Relaxed structures: P-6m2 NbN(10-10) on P21/m Zn3Mo2O9(001)

13 cells of NbN(10-10) on 2 of Zn3Mo2O9(001), with [1-212] along [1-10]; the film is strained by +2.9% and −3.3% in the plane and +0.0% along its normal. The learned potential PET-MAD placed the film on the substrate, for up to three pairs of terminations. DFT then relaxed up to 6 Å on each side of the interface, with the rest of the substrate held and the rest of the film rigid, and the same atoms of each slab alone.

The interface (Mo24N65Nb65O108Zn36), relaxed in r2SCAN+rVV10:
298
Lattice="7.0909 7.7214 0 -7.0909 7.7214 0 0 0 48" pbc="T T F"
O 1.774 5.267 6.78
O -1.781 9.526 6.842
O 5.31 9.526 6.842
O 1.774 12.989 6.78
O -1.771 4.227 8.284
O -1.771 11.948 8.284
Mo -1.774 2.444 8.399
Mo 1.773 5.644 8.418
Mo -1.774 10.166 8.399
Mo 1.773 13.365 8.418
O -3.783 6.542 8.825
O 0.24 6.542 8.825
O 3.308 6.542 8.825
O 0.24 14.264 8.825
Zn -1.774 5.953 8.995
Zn 5.317 5.953 8.995
O -0.256 1.854 9.216
O -3.289 9.577 9.222
O -0.256 9.576 9.216
O 3.802 9.577 9.222
O 1.773 4.128 9.356
O 1.773 11.849 9.356
Zn 1.772 2.271 9.46
Zn 1.772 9.992 9.46
Zn -0.015 0.112 10.525
Zn -3.534 7.827 10.527
Zn -0.015 7.834 10.525
Zn 3.556 7.827 10.527
O -1.773 7.033 10.59
O 5.318 7.033 10.59
O -5.317 8.544 10.719
O 1.773 8.544 10.719
O -1.775 3.938 11.787
O -1.775 11.659 11.787
O -3.89 6.163 12.093
O 0.345 6.164 12.095
O 3.201 6.163 12.093
O 0.345 13.886 12.095
Zn -1.774 5.869 12.154
Zn 5.317 5.869 12.154
O -0.343 1.477 12.275
O -3.202 9.194 12.28
O -0.343 9.199 12.275
O 3.889 9.194 12.28
Zn -5.318 9.476 12.42
Zn 1.773 9.476 12.42
O 1.773 3.695 12.553
O 1.773 11.416 12.553
Mo -1.773 2.427 12.71
Mo -1.773 10.148 12.71
Mo 1.773 5.429 12.846
Mo 1.773 13.15 12.846
O -1.773 5.999 14.08
O 5.318 5.999 14.08
O -5.318 8.886 14.236
O 1.773 8.886 14.236
O -1.773 2.796 14.428
O -1.773 10.517 14.428
O 1.773 5.683 14.584
O 1.773 13.404 14.584
Mo -1.773 6.253 15.818
Mo 5.318 6.253 15.818
Mo -5.318 9.255 15.954
Mo 1.773 9.255 15.954
O -1.773 7.987 16.111
O 5.318 7.987 16.111
Zn -1.773 2.194 16.285
Zn -1.773 9.915 16.285
O 0.34 2.492 16.395
O -3.886 10.214 16.395
O 0.34 10.214 16.395
O 3.205 10.214 16.395
Zn -5.318 5.821 16.52
Zn 1.773 5.821 16.52
O -3.205 5.502 16.56
O -0.341 5.502 16.56
O 3.886 5.502 16.56
O -0.341 13.223 16.56
O -5.318 7.744 16.863
O 1.773 7.744 16.863
O -1.773 3.13 17.995
Zn -3.545 3.894 18.041
Zn 0 3.894 18.041
Zn 3.545 3.894 18.041
O -1.773 10.852 17.995
Zn 0 11.615 18.041
O 1.773 4.658 18.087
O 1.773 12.379 18.087
O -1.773 7.765 19.219
O 5.318 7.765 19.219
O 0.341 2.286 19.523
O -3.886 10.008 19.523
O 0.341 10.008 19.523
O 3.205 10.008 19.523
Zn -1.773 1.967 19.562
Zn -1.773 9.688 19.562
O -3.205 5.296 19.688
O -0.34 5.296 19.688
O 3.886 5.296 19.688
O -0.34 13.017 19.688
Zn 1.773 5.594 19.797
Zn 1.773 13.316 19.797
O -5.318 7.522 19.971
O 1.773 7.522 19.971
Mo -1.773 6.254 20.128
Mo 5.318 6.254 20.128
Mo -5.318 9.256 20.265
Mo 1.773 9.256 20.265
O -1.773 2.105 21.498
O -1.773 9.826 21.498
O 1.773 4.992 21.655
O 1.773 12.713 21.655
O -1.773 6.623 21.846
O 5.318 6.623 21.846
O -5.318 9.51 22.003
O 1.773 9.51 22.003
Mo -1.773 2.359 23.236
Mo -1.773 10.081 23.236
Mo 1.773 5.361 23.373
O -1.674 11.827 23.383
Mo 1.773 13.082 23.373
O -1.772 4.101 23.471
Zn -1.778 6.028 23.698
Zn 5.368 6.003 23.651
O -3.897 6.372 23.685
O 3.253 6.257 23.789
O 0.35 14.067 23.793
O 0.374 6.348 23.855
O -0.334 9.299 23.931
O -0.329 1.61 23.951
O -3.207 9.329 24.007
O 3.875 9.329 23.953
Zn -5.293 9.635 23.965
Zn 1.758 9.673 23.963
O 1.76 3.852 24.271
O 1.75 11.587 24.319
O 5.304 7.026 25.332
Zn 3.507 7.636 25.281
Zn 7.058 7.73 25.356
O -1.762 6.826 25.48
Zn -0.029 7.782 25.483
O 1.829 8.464 25.502
Zn -3.639 7.629 25.561
O -5.439 8.527 25.603
O -2.28 11.38 25.957
O -4.144 5.675 26.216
O -1.881 3.479 26.327
Zn -1.923 13.201 26.578
O -0.725 9.175 26.733
O 0.02 13.326 26.702
Zn -2.071 5.476 26.786
O 3.348 6.112 27.017
O 0.503 4.918 27.188
Mo -2.115 10.115 27.206
Mo 1.619 12.644 27.166
O -3.431 8.819 27.253
O 1.634 10.888 27.304
Zn 2.096 9.019 27.403
Zn -5.36 9.528 27.368
O -0.186 1.844 27.76
O 2.736 3.497 27.784
Mo -1.718 2.793 27.946
Mo 2.054 5.162 27.907
O 1.122 7.367 27.896
O 3.989 9.404 28.102
O -2.219 4.634 28.489
O -1.547 10.971 28.602
O 1.944 13.29 28.713
Nb 0.712 7.448 29.731
N 1.91 5.363 29.833
N -1.36 2.974 30.088
N -0.33 9.039 30.107
N 1.322 2.437 30.214
N -0.705 6.127 30.269
N -3.483 6.701 30.313
N -6.343 7.256 30.279
N 5.069 7.756 30.309
N 2.358 8.433 30.308
N -3.064 9.565 30.309
N 2.957 11.349 30.294
N 0.238 12.011 30.299
N -2.544 12.628 30.302
Nb -2.458 4.881 30.689
Nb 2.978 3.573 30.841
Nb 0.245 4.172 30.802
Nb 1.346 10.328 30.843
Nb -1.41 10.818 30.786
Nb 1.885 13.202 30.843
Nb -0.309 1.202 30.863
Nb 3.455 6.614 30.923
Nb -4.651 8.384 30.88
Nb 4.021 9.565 30.859
Nb -0.89 13.744 30.882
Nb -1.891 7.819 30.972
N 1.575 3.976 32.539
N -1.131 4.542 32.516
N -3.857 5.155 32.586
N 4.848 6.323 32.631
N -3.304 8.119 32.647
N -6.047 8.709 32.604
N 5.401 9.303 32.581
N 2.677 9.897 32.602
N -0.041 10.491 32.584
N -2.772 11.079 32.601
N 0.504 13.467 32.609
N 2.175 6.887 32.703
N -0.637 7.558 32.733
Nb -0.046 2.777 33.416
Nb -2.769 3.372 33.412
Nb 0.5 5.771 33.409
Nb -4.953 6.925 33.446
Nb 6.5 7.523 33.447
Nb 1.035 8.674 33.431
Nb -4.41 9.901 33.442
Nb 1.594 11.685 33.437
Nb -1.135 12.266 33.439
Nb 3.223 5.133 33.453
Nb -2.23 6.333 33.452
Nb 3.769 8.101 33.456
Nb -1.68 9.317 33.463
N 1.318 2.475 35.145
N -1.41 3.069 35.145
N 1.863 5.444 35.145
N -0.864 6.038 35.145
N -3.591 6.632 35.145
N -6.319 7.226 35.145
N 5.136 7.82 35.145
N 2.409 8.414 35.145
N -0.319 9.008 35.145
N -3.046 9.602 35.145
N 2.954 11.384 35.145
N 0.227 11.978 35.145
N -2.5 12.572 35.145
Nb -0.319 1.286 35.992
Nb 2.953 3.662 35.992
Nb 0.226 4.256 35.992
Nb -2.501 4.85 35.992
Nb 3.499 6.632 35.992
Nb 0.771 7.226 35.992
Nb -1.956 7.82 35.992
Nb -4.683 8.414 35.992
Nb 4.044 9.601 35.992
Nb 1.317 10.195 35.992
Nb -1.41 10.789 35.992
Nb 1.862 13.165 35.992
Nb -0.865 13.759 35.992
N 1.589 3.967 37.702
N -1.138 4.561 37.702
N -3.865 5.154 37.702
N 4.862 6.342 37.702
N 2.135 6.936 37.702
N -0.593 7.53 37.702
N -3.32 8.124 37.702
N -6.047 8.718 37.702
N 5.407 9.312 37.702
N 2.68 9.906 37.702
N -0.047 10.5 37.702
N -2.775 11.094 37.702
N 0.498 13.47 37.702
Nb -0.047 2.778 38.556
Nb -2.775 3.372 38.556
Nb 3.225 5.154 38.556
Nb 0.498 5.748 38.556
Nb -2.229 6.342 38.556
Nb -4.956 6.936 38.556
Nb 6.498 7.53 38.556
Nb 3.771 8.124 38.556
Nb 1.043 8.718 38.556
Nb -1.684 9.312 38.556
Nb -4.411 9.906 38.556
Nb 1.589 11.687 38.556
Nb -1.138 12.281 38.556
N 1.317 2.482 40.254
N -1.41 3.077 40.254
N 1.863 5.452 40.254
N -0.865 6.046 40.254
N -3.592 6.64 40.254
N -6.319 7.234 40.254
N 5.135 7.828 40.254
N 2.408 8.422 40.254
N -0.319 9.016 40.254
N -3.046 9.61 40.254
N 2.953 11.392 40.254
N 0.226 11.986 40.254
N -2.501 12.58 40.254
Nb -0.318 1.293 41.08
Nb 2.955 3.669 41.08
Nb 0.228 4.263 41.08
Nb -2.5 4.857 41.08
Nb 3.5 6.639 41.08
Nb 0.773 7.233 41.08
Nb -1.954 7.827 41.08
Nb -4.682 8.421 41.08
Nb 4.046 9.608 41.08
Nb 1.318 10.202 41.08
Nb -1.409 10.796 41.08
Nb 1.864 13.172 41.08
Nb -0.863 13.766 41.08
